Relaxed crystal structures

Gd2Ni2O5 (P4/mmm), relaxed in HSE06:
{"group": "P4/mmm", "cell": {"a": 3.872, "c": 6.937}, "sites": [["Gd", "1a", 0, 0, 0], ["Gd", "1b", 0, 0, 0.5], ["Ni", "2h", 0.5, 0.5, 0.2736], ["O", "1c", 0.5, 0.5, 0], ["O", "4i", 0, 0.5, 0.287]]}

Gd3InO6 (R-3), relaxed in HSE06:
{"group": "R-3", "cell": {"a": 9.654, "c": 11.183}, "sites": [["Gd", "18f", 0.0404, 0.2664, 0.2065], ["In", "3a", 0, 0, 0], ["In", "3b", 0, 0, 0.5], ["O", "18f", 0.0279, 0.1861, 0.8771], ["O", "18f", 0.0281, 0.212, 0.4035]]}

Sr2GdMoO6 (P21/c), relaxed in HSE06:
{"group": "P2_1/c", "cell": {"a": 5.774, "b": 5.881, "c": 10.06, "beta": 124.39}, "sites": [["Sr", "4e", 0.2577, 0.0414, 0.7521], ["Gd", "2a", 0, 0, 0], ["Mo", "2d", 0.5, 0, 0.5], ["O", "4e", 0.1871, 0.026, 0.2667], ["O", "4e", 0.2692, 0.6829, 0.0374], ["O", "4e", 0.3565, 0.2207, 0.0447]]}

Gd2HgO4 (C2/m), relaxed in HSE06:
{"group": "C2/m", "cell": {"a": 13.689, "b": 3.695, "c": 10.111, "beta": 121.64}, "sites": [["Gd", "4i", 0.1194, 0, 0.461], ["Gd", "4i", 0.3418, 0, 0.2004], ["Hg", "4i", 0.3843, 0, 0.8369], ["O", "4i", 0.0811, 0, 0.6537], ["O", "4i", 0.2698, 0, 0.3882], ["O", "4i", 0.2968, 0, 0.9423], ["O", "4i", 0.4632, 0, 0.7203]]}

Gd3InO6 (Ia-3), relaxed in HSE06:
{"group": "Ia-3", "cell": {"a": 10.65}, "sites": [["In", "8b", 0.25, 0.25, 0.25], ["Gd", "24d", 0.9658, 0, 0.25], ["O", "48e", 0.387, 0.1556, 0.3779]]}

Gd3ScO6 (Ia-3), relaxed in HSE06:
{"group": "Ia-3", "cell": {"a": 10.562}, "sites": [["Sc", "8b", 0.25, 0.25, 0.25], ["Gd", "24d", 0.9646, 0, 0.25], ["O", "48e", 0.3841, 0.1585, 0.3765]]}

Gd2HgO4 (P-3m1), relaxed in HSE06:
{"group": "P-3m1", "cell": {"a": 3.76, "c": 9.493}, "sites": [["Gd", "2d", "1/3", "2/3", 0.3447], ["Hg", "1a", 0, 0, 0], ["O", "2c", 0, 0, 0.206], ["O", "2d", "1/3", "2/3", 0.5889]]}
